Relaxed structures: I4/mcm TlInSe2(100) on Fd-3m Ge(111)

1 cell of TlInSe2(100) on 4 of Ge(111), with [001] along [1-21]; the film is strained by +0.9% and −0.9% in the plane and +0.2% along its normal. The learned potential PET-MAD placed the film on the substrate, for up to three pairs of terminations. DFT then relaxed up to 6 Å on each side of the interface, with the rest of the substrate held and the rest of the film rigid, and the same atoms of each slab alone.

The interface (56 Ge, 4 H, 12 In, 24 Se and 12 Tl atoms), relaxed in r2SCAN+rVV10:
108
Lattice="0 6.9296 0 -8.0016 0 0 0 0 60.48" pbc="T T F"
H -5.991 1.156 6.794
H -1.99 1.156 6.794
H -7.991 4.621 6.794
H -3.99 4.621 6.794
Ge -5.992 1.157 8.335
Ge -1.992 1.157 8.335
Ge -7.993 4.622 8.335
Ge -3.992 4.622 8.335
Ge -7.994 2.312 9.115
Ge -3.993 2.312 9.115
Ge -5.993 5.776 9.115
Ge -1.992 5.776 9.115
Ge -7.994 2.311 11.56
Ge -3.993 2.311 11.56
Ge -5.994 5.775 11.56
Ge -1.993 5.775 11.56
Ge -7.995 0.001 12.382
Ge -3.994 0.001 12.382
Ge -5.994 3.465 12.382
Ge -1.994 3.465 12.382
Ge -4.001 0 14.831
Ge 0 0 14.831
Ge -6.001 3.465 14.831
Ge -2 3.465 14.831
Ge -6.001 1.155 15.647
Ge -2 1.155 15.647
Ge -4.001 4.62 15.647
Ge 0 4.62 15.647
Ge -6.001 1.155 18.097
Ge -2 1.155 18.097
Ge -4.001 4.62 18.097
Ge 0 4.62 18.097
Ge -4.001 2.31 18.914
Ge 0 2.31 18.914
Ge -6.001 5.775 18.914
Ge -2 5.775 18.914
Ge -4.001 2.31 21.364
Ge 0 2.31 21.364
Ge -6.001 5.775 21.364
Ge -2 5.775 21.364
Ge -4.001 0 22.181
Ge 0 0 22.181
Ge -6.001 3.465 22.181
Ge -2 3.465 22.181
Ge -4.005 0.012 24.638
Ge -6.005 3.449 24.627
Ge -2.002 3.477 24.638
Ge -0.002 6.914 24.627
Ge -1.989 1.161 25.444
Ge -4.019 4.625 25.445
Ge -6.019 1.135 25.461
Ge -7.99 4.6 25.463
Ge -6.135 1.074 27.916
Ge -1.865 1.202 27.912
Ge -7.878 4.541 27.92
Ge -4.148 4.668 27.914
Ge -4.034 2.254 28.42
Ge -1.979 5.719 28.42
Ge -7.965 2.317 29.055
Ge -6.048 5.784 29.061
Se -4.404 2.366 30.899
Se -1.615 5.831 30.899
Tl -7.139 0.849 31.771
Tl -6.884 4.315 31.803
In -3.07 0.599 32.309
In -2.949 4.064 32.306
Se -1.545 2.293 33.555
Se -4.471 5.757 33.559
Se -5.629 2.3 34.735
Se -0.384 5.742 34.736
In -7.008 0.557 36.133
Tl -3.004 4.028 36.144
Tl -3.008 0.564 36.161
In -7.005 4.022 36.171
Se -0.383 2.273 37.557
Se -5.627 5.772 37.557
Se -4.384 2.271 38.789
Se -1.628 5.771 38.787
Tl -7.005 0.563 40.187
In -3.004 0.557 40.213
Tl -7.009 4.028 40.203
In -3.007 4.021 40.175
Se -1.627 2.308 41.6
Se -4.383 5.738 41.6
Se -5.629 2.306 42.83
Se -0.383 5.736 42.831
In -7.008 0.557 44.218
Tl -3.008 0.564 44.246
Tl -3.004 4.028 44.229
In -7.005 4.022 44.256
Se -0.383 2.273 45.642
Se -5.627 5.772 45.642
Se -4.384 2.271 46.874
Se -1.628 5.771 46.873
Tl -7.005 0.563 48.272
In -3.004 0.557 48.299
Tl -7.009 4.028 48.289
In -3.007 4.021 48.261
Se -1.618 2.302 49.67
Se -4.393 5.743 49.67
Se -5.609 2.294 50.944
Se -0.409 5.755 50.943
Tl -3.001 0.582 52.2
Tl -3.019 4.046 52.191
In -7.008 0.558 52.377
In -7.015 4.023 52.385
Se -0.432 2.286 53.679
Se -5.585 5.756 53.679

The strained slab of I4/mcm TlInSe2(100) alone (12 In, 24 Se and 12 Tl atoms), relaxed in r2SCAN+rVV10:
48
Lattice="0 6.9296 0 -8.0016 0 0 0 0 36" pbc="T T F"
Se -4.391 2.336 6.535
Se -1.626 5.804 6.531
In -3.086 0.558 7.881
In -2.93 4.024 7.876
Tl -7.237 0.33 8.017
Tl -6.784 3.799 8.025
Se -1.605 2.247 9.314
Se -4.407 5.709 9.319
Se -5.611 2.309 10.568
Se -0.395 5.753 10.568
In -7.005 0.564 11.941
Tl -3.005 0.571 11.969
In -7.002 4.029 11.979
Tl -3.001 4.035 11.953
Se -0.379 2.281 13.366
Se -5.624 5.78 13.366
Se -4.381 2.279 14.597
Se -1.625 5.778 14.596
Tl -7.002 0.571 15.995
In -3.001 0.565 16.022
Tl -7.006 4.036 16.012
In -3.004 4.029 15.984
Se -1.623 2.315 17.408
Se -4.38 5.746 17.408
Se -5.625 2.314 18.639
Se -0.38 5.744 18.64
In -7.005 0.564 20.026
Tl -3.001 4.035 20.038
Tl -3.005 0.571 20.054
In -7.002 4.029 20.065
Se -0.379 2.281 21.451
Se -5.624 5.78 21.451
Se -4.381 2.279 22.683
Se -1.625 5.778 22.681
Tl -7.002 0.571 24.081
In -3.001 0.565 24.107
Tl -7.006 4.036 24.097
In -3.004 4.029 24.069
Se -1.614 2.309 25.478
Se -4.39 5.75 25.479
Se -5.605 2.302 26.753
Se -0.406 5.762 26.752
Tl -2.998 0.59 28.008
Tl -3.016 4.054 27.999
In -7.005 0.566 28.186
In -7.012 4.03 28.193
Se -0.429 2.294 29.487
Se -5.581 5.764 29.488
